Relaxed surfaces of ScTi2Sn (Cmcm)

Miller indices refer to the conventional cell with roughly a = 4.1 Å, b = 19.7 Å, c = 4.1 Å. A slab's termination, or an adsorbate's site, needn't be the most stable one. Unless it was free, the lattice is the bulk crystal's, which may come from another functional.

A (131) slab with ScSn3 beyond the crystal's formula (8 Sc, 10 Sn and 14 Ti atoms), relaxed in r2SCAN:
32
Lattice="5.7784 0 0 1.442 10.75 0 0 0 24.2736" pbc="T T F"
Sn 2.313 0.249 7.277
Sn 2.129 8.487 7.665
Sc 5.173 0.656 7.817
Ti 5.053 8.532 8.17
Sn 4.987 3.609 8.549
Ti 6.413 6.134 8.584
Ti 3.586 6.173 8.589
Sc 2.097 2.891 8.701
Sn 6.413 9.859 10.307
Sc 3.555 10.35 10.271
Ti 2.112 7.377 10.571
Ti 5.029 7.285 10.673
Ti 0.714 4.932 11.026
Sc 5.061 1.919 11.106
Ti 3.607 4.909 11.075
Sn 2.178 2.348 11.514
Sn 3.611 8.669 12.759
Ti 2.181 6.108 13.199
Ti 5.075 6.085 13.247
Sc 6.506 9.098 13.168
Ti 0.759 3.732 13.6
Ti 3.676 3.64 13.702
Sc 2.233 0.667 14.003
Sn 5.154 1.158 13.966
Sc 3.691 8.126 15.572
Ti 2.202 4.844 15.684
Ti 5.154 4.883 15.69
Sn 6.58 7.409 15.725
Ti 0.735 2.485 16.104
Sc 6.394 10.362 16.457
Sn 3.66 2.53 16.608
Sn 2.033 0.018 16.997

A (131) slab with ScSn3 beyond the crystal's formula (8 Sc, 10 Sn and 14 Ti atoms), relaxed in r2SCAN:
32
Lattice="5.7784 0 0 1.442 10.75 0 0 0 24.9563" pbc="T T F"
Sn 6.52 7.778 7.486
Sc 5.105 4.983 7.685
Sn 2.249 5.135 7.719
Ti 3.641 7.762 7.723
Sn 2.209 0.069 8.972
Sc 5.088 0.589 9.464
Ti 5.081 8.483 9.857
Ti 2.184 8.557 9.883
Sc 2.174 3.022 9.976
Ti 6.54 6.127 10.127
Ti 3.635 6.135 10.196
Sn 5.062 3.531 10.292
Sn 6.503 9.85 12.002
Sc 3.613 10.313 12.071
Ti 2.176 7.303 12.344
Ti 5.071 7.305 12.306
Ti 0.722 4.879 12.612
Ti 3.605 4.877 12.65
Sc 5.063 1.869 12.885
Sn 2.174 2.332 12.955
Sn 3.614 8.651 14.664
Ti 5.042 6.047 14.76
Ti 2.136 6.055 14.829
Sc 6.502 9.16 14.981
Ti 0.714 3.625 15.074
Ti 3.595 3.699 15.1
Sc 2.146 0.843 15.493
Sn 5.025 1.363 15.985
Ti 5.036 4.42 17.233
Sn 6.427 7.047 17.238
Sc 3.572 7.199 17.271
Sn 2.156 4.404 17.47

A (131) slab with ScSn3 beyond the crystal's formula (16 Sc, 18 Sn and 30 Ti atoms), relaxed in r2SCAN:
64
Lattice="5.7784 0 0 -2.8943 21.5001 0 0 0 24.2736" pbc="T T F"
Sn 2.33 0.239 7.271
Sn 3.598 10.915 7.298
Sn -2.184 19.23 7.662
Sc 5.189 0.643 7.805
Sc 0.708 11.46 7.804
Ti -0.704 8.494 8.081
Ti 2.124 8.48 8.056
Ti 0.741 19.276 8.168
Sn 5.015 3.579 8.573
Ti 0.712 6.125 8.564
Ti 3.562 6.126 8.577
Sn 0.683 14.367 8.575
Ti -0.731 16.923 8.596
Ti 2.107 16.883 8.584
Sc 2.123 2.886 8.683
Sc 3.579 13.624 8.664
Sn 0.693 9.826 10.214
Sc 3.579 10.346 10.286
Sn 2.103 20.605 10.296
Sc -0.751 21.088 10.268
Ti -0.746 7.299 10.623
Ti 2.116 7.325 10.639
Ti -2.203 18.12 10.58
Ti 0.717 18.036 10.676
Ti 2.166 15.675 11.024
Sc 5.084 1.898 11.129
Ti 0.714 4.901 11.062
Ti 3.613 4.908 11.062
Sc 0.707 12.652 11.123
Ti -0.719 15.661 11.081
Sn 2.189 2.335 11.502
Sn 3.605 13.095 11.498
Sn 3.6 8.682 12.772
Sn -0.711 19.422 12.776
Sc 0.705 9.119 13.145
Ti -0.704 6.116 13.212
Ti 2.176 6.11 13.212
Ti 0.729 16.842 13.25
Ti -2.166 16.856 13.193
Sc 2.187 19.865 13.151
Ti 3.673 3.692 13.635
Ti 2.177 14.481 13.598
Ti 0.756 3.719 13.651
Ti -0.682 14.397 13.693
Sc 2.21 0.671 13.987
Sc 3.646 11.429 14.006
Sn 0.791 11.912 13.977
Sn 5.096 1.191 14.06
Sc 3.666 8.131 15.59
Sc -0.685 18.893 15.61
Ti 2.226 4.891 15.696
Ti 5.076 4.892 15.71
Sn 0.774 7.438 15.701
Ti 0.787 15.634 15.69
Ti 3.626 15.594 15.677
Sn 2.211 18.151 15.698
Ti 2.154 13.241 16.106
Ti 0.714 2.523 16.193
Ti 3.664 2.537 16.217
Sc 0.599 10.374 16.469
Sc 2.186 21.057 16.47
Sn -0.7 13.287 16.612
Sn 2.19 0.102 16.976
Sn 3.458 10.779 17.003

A (131) slab with Sc3Sn beyond the crystal's formula (10 Sc, 8 Sn and 14 Ti atoms), relaxed in r2SCAN:
32
Lattice="5.7784 0 0 1.442 10.75 0 0 0 24.2736" pbc="T T F"
Sn 2.13 0.238 7.276
Sc 5.145 8.49 7.698
Sc 5.065 0.768 7.797
Ti 2.244 8.484 8.153
Ti 0.871 6.012 8.622
Ti 3.573 6.06 8.576
Sc 2.169 2.911 8.674
Sn 5.063 3.578 8.662
Sn 6.492 9.82 10.156
Sc 3.6 10.349 10.279
Ti 5.08 7.302 10.509
Ti 2.172 7.298 10.671
Ti 3.612 4.913 11.049
Ti 0.73 4.873 11.115
Sc 5.047 1.86 11.192
Sn 2.154 2.326 11.517
Sn 3.635 8.691 12.757
Sc 6.52 9.158 13.082
Ti 2.176 6.104 13.224
Ti 5.059 6.144 13.158
Ti 3.617 3.719 13.602
Ti 0.709 3.715 13.764
Sc 2.188 0.669 13.994
Sn 5.075 1.197 14.118
Sn 6.504 7.439 15.612
Sc 3.62 8.106 15.6
Ti 2.216 4.957 15.698
Ti 4.918 5.005 15.652
Ti 3.544 2.533 16.121
Sc 6.502 10.249 16.477
Sc 0.643 2.527 16.576
Sn 2.216 0.029 16.997

A (131) slab with Sc2Sn2 beyond the crystal's formula (10 Sc, 10 Sn and 16 Ti atoms), relaxed in r2SCAN:
36
Lattice="5.7784 0 0 1.442 10.75 0 0 0 27.1358" pbc="T T F"
Sc 2.201 4.24 7.634
Sn 5.088 4.729 7.639
Sn 6.5 9.746 8.739
Sc 3.609 10.237 9.195
Ti 2.195 7.229 9.444
Ti 5.039 7.256 9.416
Sc 5.072 1.906 9.888
Sn 2.178 2.388 10.056
Ti 0.757 4.956 10.058
Ti 3.606 4.951 10.065
Sn 3.614 8.628 11.585
Sc 6.507 9.154 11.725
Ti 2.194 6.148 12.132
Ti 5.075 6.159 12.115
Ti 0.748 3.737 12.501
Ti 3.614 3.701 12.483
Sc 2.172 0.69 12.613
Sn 5.064 1.158 12.827
Sn 6.506 7.53 14.309
Sc 3.621 7.998 14.522
Ti 5.044 4.95 14.635
Ti 2.178 4.987 14.653
Ti 0.717 2.528 15.02
Ti 3.598 2.539 15.004
Sc 6.506 10.284 15.411
Sn 2.178 0.059 15.551
Ti 2.186 3.737 17.071
Ti 5.035 3.732 17.077
Sn 3.614 6.3 17.08
Sc 6.498 6.782 17.248
Ti 0.753 1.432 17.72
Ti 3.597 1.459 17.691
Sc 3.625 9.201 17.941
Sn 6.512 9.692 18.397
Sn 0.704 3.958 19.497
Sc 3.591 4.448 19.502

A (131) slab with Sc3Sn beyond the crystal's formula (18 Sc, 16 Sn and 30 Ti atoms), relaxed in r2SCAN:
64
Lattice="10.8463 0 0 -1.5365 11.4542 0 0 0 24.2736" pbc="T T F"
Sn -0.245 3.643 7.271
Sn -1.086 9.327 7.292
Sc 8.322 1.769 7.73
Sc 0.648 0.804 7.798
Sc -0.156 6.539 7.797
Ti 7.929 4.768 8.062
Ti 7.563 7.532 8.08
Ti 7.152 10.309 8.127
Ti 5.003 8.664 8.54
Sn 3.463 1.192 8.635
Ti 5.735 3.039 8.6
Sc 2.405 3.973 8.637
Ti 5.389 5.799 8.568
Sn 2.68 6.927 8.615
Ti 4.549 11.408 8.623
Sc 1.591 9.691 8.68
Sn 9.815 0.584 10.155
Sc 9.956 3.524 10.245
Sn 9.074 6.321 10.216
Sc 9.204 9.255 10.313
Ti 7.136 1.664 10.532
Ti 6.377 7.414 10.622
Ti 6.768 4.586 10.651
Ti 5.983 10.272 10.667
Ti 4.58 2.802 11.057
Ti 4.178 5.658 11.065
Sc 1.008 6.695 11.15
Ti 3.815 8.516 11.054
Ti 3.392 11.385 11.106
Sc 1.746 0.958 11.184
Sn 1.824 3.885 11.472
Sn 1.064 9.623 11.529
Sn 8.32 3.285 12.745
Sn 7.56 9.024 12.801
Sc 9.175 0.496 13.089
Sc 8.376 6.213 13.124
Ti 5.993 1.524 13.168
Ti 5.57 4.393 13.22
Ti 5.207 7.25 13.209
Ti 4.805 10.107 13.217
Ti 3.401 2.637 13.607
Ti 2.616 8.323 13.622
Ti 3.008 5.494 13.651
Ti 2.248 11.245 13.742
Sc 0.18 3.654 13.961
Sc -0.571 9.385 14.029
Sn 1.106 0.871 14.118
Sn 0.311 6.588 14.057
Sn 7.457 0.262 15.639
Sc 7.793 3.218 15.594
Sc 6.979 8.936 15.636
Ti 4.836 1.501 15.65
Ti 4.381 4.244 15.733
Sn 6.704 5.982 15.659
Ti 3.995 7.11 15.705
Ti 3.649 9.87 15.673
Ti 2.232 2.6 16.146
Ti 1.822 5.376 16.193
Ti 1.456 8.14 16.212
Sc 10.273 0.65 16.476
Sc 9.541 6.37 16.476
Sc 1.062 11.14 16.544
Sn -0.376 3.581 16.982
Sn -1.217 9.266 17.003

A (131) slab with Sc9Sn3 beyond the crystal's formula (22 Sc, 16 Sn and 26 Ti atoms), relaxed in r2SCAN:
64
Lattice="10.8463 0 0 -1.5365 11.4542 0 0 0 24.2736" pbc="T T F"
Sn -0.912 9.333 7.236
Sn -0.237 3.665 7.272
Sc 8.297 1.898 7.722
Sc 7.586 7.424 7.701
Sc 0.686 0.816 7.766
Sc -0.084 6.541 7.807
Sc 7.209 10.392 7.822
Ti 7.933 4.644 8.176
Ti 5.675 3.018 8.582
Ti 5.305 5.671 8.616
Ti 4.941 8.684 8.579
Ti 4.476 11.422 8.643
Sn 3.418 1.196 8.694
Sc 2.392 3.97 8.707
Sn 2.686 6.905 8.677
Sc 1.668 9.693 8.669
Sn 9.805 0.595 10.094
Sn 9.072 6.323 10.176
Sc 9.222 9.255 10.237
Sc 9.971 3.531 10.295
Ti 7.116 1.674 10.518
Ti 6.382 7.369 10.512
Ti 5.989 10.268 10.608
Ti 6.752 4.538 10.676
Ti 3.825 8.537 11.046
Ti 4.558 2.795 11.071
Ti 4.158 5.651 11.115
Ti 3.388 11.377 11.115
Sc 1.725 0.977 11.231
Sc 0.985 6.697 11.192
Sn 1.054 9.634 11.51
Sn 1.817 3.899 11.556
Sn 7.567 9.01 12.717
Sn 8.331 3.275 12.763
Sc 9.196 0.477 13.043
Sc 8.4 6.212 13.081
Ti 5.996 1.532 13.159
Ti 5.559 4.372 13.228
Ti 5.226 7.258 13.159
Ti 4.827 10.114 13.203
Ti 2.632 8.371 13.597
Ti 3.395 2.641 13.666
Ti 3.002 5.54 13.761
Ti 2.268 11.235 13.756
Sc 0.162 3.654 14.037
Sc -0.587 9.377 13.979
Sn 0.312 6.586 14.098
Sn 1.116 0.859 14.18
Sn 7.503 0.258 15.58
Ti 4.908 1.486 15.631
Sc 7.716 3.216 15.604
Sn 6.698 6.004 15.597
Sc 6.992 8.939 15.566
Ti 4.443 4.225 15.695
Ti 4.079 7.237 15.658
Ti 3.71 9.891 15.692
Ti 1.452 8.265 16.098
Sc 10.235 0.638 16.508
Sc 2.175 2.517 16.451
Sc 9.469 6.368 16.467
Sc 1.798 5.484 16.573
Sc 1.087 11.011 16.551
Sn 10.296 3.576 17.038
Sn -1.225 9.244 17.002

A (131) slab (8 Sc, 8 Sn and 16 Ti atoms), relaxed in r2SCAN:
32
Lattice="5.7784 0 0 1.442 10.75 0 0 0 24.2736" pbc="T T F"
Sn 2.185 0.16 7.293
Sc 5.071 0.693 7.793
Ti 2.155 8.483 8.058
Ti 5.11 8.493 8.084
Sc 2.172 2.867 8.645
Sn 5.059 3.589 8.597
Ti 3.597 6.131 8.583
Ti 6.53 6.125 8.566
Sn 6.509 9.826 10.213
Sc 3.618 10.337 10.283
Ti 2.146 7.318 10.644
Ti 5.066 7.302 10.631
Sc 5.065 1.886 11.144
Ti 0.725 4.897 11.058
Ti 3.625 4.911 11.067
Sn 2.174 2.334 11.485
Sn 3.615 8.684 12.789
Sc 6.502 9.131 13.129
Ti 2.164 6.106 13.206
Ti 5.064 6.12 13.216
Ti 0.722 3.716 13.643
Ti 3.643 3.699 13.63
Sc 2.17 0.68 13.991
Sn 5.058 1.192 14.061
Sc 3.617 8.15 15.629
Ti 2.191 4.886 15.69
Ti 5.037 4.892 15.708
Sn 6.508 7.428 15.677
Ti 0.679 2.524 16.19
Ti 3.634 2.534 16.216
Sc 6.497 10.324 16.48
Sn 2.162 0.107 16.981

A (131) slab with Sc6Sn2 beyond the crystal's formula (12 Sc, 8 Sn and 12 Ti atoms), relaxed in r2SCAN:
32
Lattice="5.7784 0 0 1.442 10.75 0 0 0 24.2736" pbc="T T F"
Sn 2.181 0.34 7.237
Sc 5.067 0.804 7.771
Sc 2.199 8.524 7.834
Sc 5.07 8.493 7.751
Ti 0.816 5.958 8.631
Ti 3.578 6.016 8.586
Sc 2.167 2.925 8.705
Sn 5.055 3.547 8.71
Sn 6.502 9.812 10.114
Sc 3.617 10.374 10.258
Ti 5.083 7.277 10.524
Ti 2.178 7.299 10.601
Ti 0.732 4.872 11.112
Ti 3.604 4.901 11.073
Sc 5.044 1.844 11.232
Sn 2.152 2.32 11.551
Sn 3.636 8.697 12.723
Sc 6.523 9.173 13.042
Ti 2.185 6.117 13.201
Ti 5.057 6.145 13.162
Ti 0.706 3.74 13.749
Ti 3.611 3.718 13.672
Sc 2.171 0.643 14.015
Sn 5.065 1.205 14.16
Ti 4.973 5.059 15.643
Sn 6.512 7.471 15.564
Sc 3.622 8.092 15.568
Ti 2.211 5.001 15.688
Sc 3.59 2.493 16.439
Sc 0.719 2.524 16.522
Sc 6.5 10.213 16.502
Sn 3.608 10.677 17.037

A (131) slab with Sn2Ti6 beyond the crystal's formula (16 Sc, 18 Sn and 38 Ti atoms), relaxed in r2SCAN:
72
Lattice="5.7784 0 0 -2.8943 21.5001 0 0 0 28.6398" pbc="T T F"
Ti -0.81 20.313 8.113
Ti 2.295 20.272 8.073
Sn 0.733 17.905 8.277
Ti -2.15 17.945 8.509
Sn 5.033 1.33 9.423
Sn 0.732 12.108 9.462
Sc 3.62 12.583 9.946
Sc 2.141 1.774 9.973
Ti -0.743 9.646 10.225
Ti 2.218 9.654 10.243
Ti 0.706 20.369 10.248
Ti -2.177 20.363 10.357
Sc 0.729 14.959 10.638
Ti 3.633 7.277 10.746
Sc 5.04 4.052 10.823
Sn 2.152 4.723 10.773
Ti 0.694 7.286 10.758
Sn 3.615 15.494 10.762
Ti -0.749 18 10.805
Ti 2.202 17.993 10.801
Sn 2.178 0.258 12.442
Sn 3.614 10.988 12.378
Sc 0.723 11.497 12.436
Sc 5.056 0.781 12.521
Ti -0.754 8.482 12.819
Ti 2.167 8.463 12.8
Ti -2.149 19.215 12.924
Ti 0.723 19.237 12.853
Ti 0.728 6.077 13.245
Ti 3.606 6.061 13.24
Ti -0.73 16.78 13.214
Sc 2.177 3.061 13.348
Sc 3.617 13.795 13.327
Ti 2.184 16.805 13.256
Sn 0.731 14.24 13.577
Sn 5.064 3.507 13.672
Sn 0.722 9.84 14.967
Sn 2.16 20.607 15.063
Sc 3.608 10.286 15.291
Sc -0.726 21.051 15.313
Ti -0.722 7.27 15.395
Ti 2.179 7.286 15.399
Ti 0.707 18.042 15.384
Ti -2.157 18.067 15.426
Ti -0.739 15.632 15.716
Ti 0.761 4.864 15.821
Ti 3.618 4.883 15.84
Ti 2.168 15.609 15.787
Sc 0.729 12.566 16.119
Sc 5.062 1.85 16.204
Sn 3.608 13.088 16.198
Sn 2.171 2.359 16.262
Sc 0.746 9.295 17.817
Ti -2.138 16.846 17.835
Ti 0.689 16.853 17.839
Ti -0.688 6.061 17.882
Ti 2.152 6.07 17.894
Sn 3.634 8.624 17.867
Sn -0.724 19.353 17.878
Sc 2.162 19.888 18.002
Ti -0.71 14.484 18.283
Ti 0.75 3.701 18.414
Ti 3.567 3.693 18.396
Ti 2.184 14.478 18.391
Sc 2.165 0.764 18.694
Sc 3.645 11.572 18.666
Sn 5.053 1.239 19.177
Sn 0.752 12.017 19.217
Ti -0.737 16.901 20.131
Sn 2.158 16.941 20.362
Ti 3.701 14.533 20.527
Ti 0.596 14.575 20.567

A (131) slab with Sc3Sn9 beyond the crystal's formula (16 Sc, 22 Sn and 26 Ti atoms), relaxed in r2SCAN:
64
Lattice="5.7784 0 0 -2.8943 21.5001 0 0 0 24.2736" pbc="T T F"
Sn 2.186 0.439 7.186
Sn 3.782 11.033 7.302
Sn 2.164 8.511 7.681
Sc 5.077 0.623 7.845
Sc 0.862 11.423 7.843
Sn -2.153 19.296 7.801
Sn 0.746 19.277 7.839
Ti -0.689 8.558 8.189
Sn 5.032 3.622 8.536
Ti 0.666 6.155 8.583
Ti 3.627 6.196 8.597
Sn 0.689 14.414 8.568
Ti 2.262 16.823 8.635
Ti -0.738 16.946 8.589
Sc 2.15 2.935 8.725
Sc 3.573 13.721 8.693
Sc -0.712 21.132 10.18
Sn 0.669 9.877 10.345
Sc 3.584 10.357 10.28
Sn 2.173 20.569 10.351
Ti 2.14 7.389 10.579
Ti 0.753 18.045 10.637
Ti -0.715 7.3 10.687
Ti -2.16 18.073 10.686
Ti 0.728 4.937 11.019
Ti -0.739 15.68 11.027
Sc 5.042 1.923 11.07
Ti 3.619 4.919 11.076
Sc 0.712 12.703 11.071
Ti 2.169 15.654 11.086
Sn 2.165 2.338 11.512
Sn 3.594 13.066 11.539
Sn -0.7 19.451 12.735
Sn 3.624 8.679 12.762
Ti 2.169 6.098 13.197
Sc 0.747 9.094 13.204
Ti -2.145 16.837 13.247
Ti 0.726 16.863 13.187
Sc 2.182 19.815 13.202
Ti -0.718 6.081 13.255
Ti 0.726 3.718 13.586
Ti -0.724 14.444 13.588
Ti 2.141 14.472 13.637
Ti 3.649 3.628 13.695
Sn 5.12 1.141 13.929
Sn 0.721 11.948 13.923
Sc 2.205 0.66 13.994
Sc 3.606 11.385 14.093
Sc 3.639 8.083 15.549
Ti 0.632 15.694 15.639
Sc -0.679 18.796 15.58
Ti 2.161 4.822 15.677
Ti 5.123 4.862 15.691
Sn 0.757 7.395 15.738
Ti 3.633 15.571 15.685
Sn 2.206 18.103 15.706
Ti 0.7 2.459 16.085
Sc 0.712 10.394 16.429
Sn 2.148 13.24 16.435
Sc 2.033 21.094 16.43
Sn -0.731 13.221 16.473
Sn 3.625 2.506 16.593
Sn -0.888 21.484 16.972
Sn 3.602 10.578 17.087

A (131) slab with Sc3Sn9 beyond the crystal's formula (16 Sc, 22 Sn and 26 Ti atoms), relaxed in r2SCAN:
64
Lattice="5.7784 0 0 -2.8943 21.5001 0 0 0 24.2736" pbc="T T F"
Sn 2.185 0.453 7.199
Sn 3.447 11.033 7.292
Sn -0.716 8.497 7.68
Sc 5.073 0.623 7.843
Sc 0.58 11.425 7.842
Sn -2.142 19.299 7.809
Sn 0.755 19.283 7.827
Ti 2.14 8.548 8.172
Sn 5.054 3.63 8.578
Ti 0.863 6.077 8.617
Ti 3.578 6.172 8.571
Sn 0.73 14.414 8.57
Ti 2.277 16.827 8.632
Ti -0.719 16.949 8.592
Sc 2.163 2.98 8.705
Sc 3.629 13.716 8.687
Sc -0.698 21.132 10.187
Sn 0.78 9.871 10.33
Sc 3.643 10.356 10.275
Sn 2.194 20.567 10.347
Ti -0.664 7.362 10.539
Ti 0.768 18.052 10.633
Ti 2.178 7.306 10.716
Ti -2.143 18.068 10.693
Ti 3.609 4.956 11.014
Ti -0.721 15.683 11.031
Sc 5.055 1.918 11.08
Ti 0.728 4.895 11.11
Sc 0.681 12.697 11.073
Ti 2.182 15.648 11.08
Sn 2.152 2.33 11.512
Sn 3.569 13.065 11.534
Sn -0.675 19.452 12.74
Sn 3.637 8.688 12.762
Ti -0.718 6.122 13.164
Sc 0.734 9.099 13.194
Ti -2.163 16.834 13.243
Ti 0.713 16.869 13.194
Sc 2.213 19.821 13.201
Ti 2.18 6.061 13.259
Ti 3.611 3.711 13.557
Ti -0.741 14.449 13.581
Ti 2.127 14.466 13.64
Ti 0.674 3.655 13.735
Sn 5.009 1.146 13.944
Sn 0.701 11.95 13.927
Sc 2.146 0.661 13.999
Sc 3.592 11.385 14.087
Sc 3.625 8.037 15.569
Ti 0.618 15.69 15.641
Sc -0.735 18.801 15.586
Ti 2.21 4.845 15.703
Ti 4.925 4.94 15.656
Sn 0.734 7.387 15.696
Ti 3.613 15.568 15.681
Sn 2.165 18.103 15.703
Ti 3.648 2.469 16.102
Sc 0.715 10.394 16.43
Sn 2.14 13.235 16.447
Sc 2.315 21.092 16.431
Sn -0.742 13.219 16.465
Sn 0.726 2.52 16.593
Sn -0.553 21.484 16.982
Sn 3.603 10.564 17.074

A (131) slab with Sn2Ti6 beyond the crystal's formula (14 Sc, 16 Sn and 34 Ti atoms), relaxed in r2SCAN:
64
Lattice="10.8463 0 0 -1.5365 11.4542 0 0 0 24.2736" pbc="T T F"
Sn -0.276 3.488 7.314
Sn -1.074 9.424 7.322
Sc -0.182 6.525 7.774
Ti 0.557 0.791 8.007
Ti 7.935 4.71 8.046
Ti 8.358 1.79 8.098
Ti 7.565 7.535 8.067
Ti 7.184 10.474 8.087
Ti 6.165 0.083 8.571
Sn 3.404 1.182 8.558
Ti 5.78 2.97 8.567
Ti 5.407 5.8 8.555
Sn 2.688 6.919 8.592
Ti 5.021 8.71 8.583
Sc 2.358 3.948 8.662
Sc 1.584 9.691 8.671
Sn 9.07 6.313 10.196
Sn 9.823 0.586 10.257
Sc 9.977 3.514 10.287
Sc 9.201 9.255 10.293
Ti 7.132 1.681 10.623
Ti 6.771 4.571 10.627
Ti 6.373 7.406 10.619
Ti 5.988 10.301 10.649
Sc 1.767 0.956 11.114
Ti 4.582 2.786 11.052
Ti 4.184 5.662 11.056
Sc 1.002 6.684 11.146
Ti 3.811 8.514 11.068
Ti 3.408 11.391 11.057
Sn 1.841 3.888 11.499
Sn 1.07 9.606 11.506
Sn 8.314 3.303 12.768
Sn 7.543 9.021 12.775
Sc 8.383 6.225 13.127
Sc 9.154 0.498 13.16
Ti 5.976 1.517 13.217
Ti 5.573 4.394 13.206
Ti 5.2 7.247 13.217
Ti 4.802 10.123 13.221
Ti 3.396 2.608 13.625
Ti 2.614 8.338 13.646
Ti 3.011 5.502 13.654
Ti 2.252 11.227 13.651
Sn 1.098 0.869 14.016
Sc 0.184 3.654 13.981
Sc -0.592 9.395 13.986
Sn 0.314 6.596 14.077
Sc 7.801 3.218 15.602
Sc 7.027 8.96 15.612
Sn 7.516 0.272 15.715
Ti 4.755 1.371 15.703
Ti 4.363 4.199 15.69
Sn 6.697 5.99 15.681
Ti 3.978 7.109 15.719
Ti 3.604 9.939 15.707
Ti 2.2 2.435 16.187
Ti 1.82 5.374 16.207
Ti 1.449 8.199 16.228
Ti 1.026 11.119 16.176
Ti 10.364 0.664 16.267
Sc 9.566 6.384 16.499
Sn -0.389 3.485 16.952
Sn -1.186 9.421 16.959
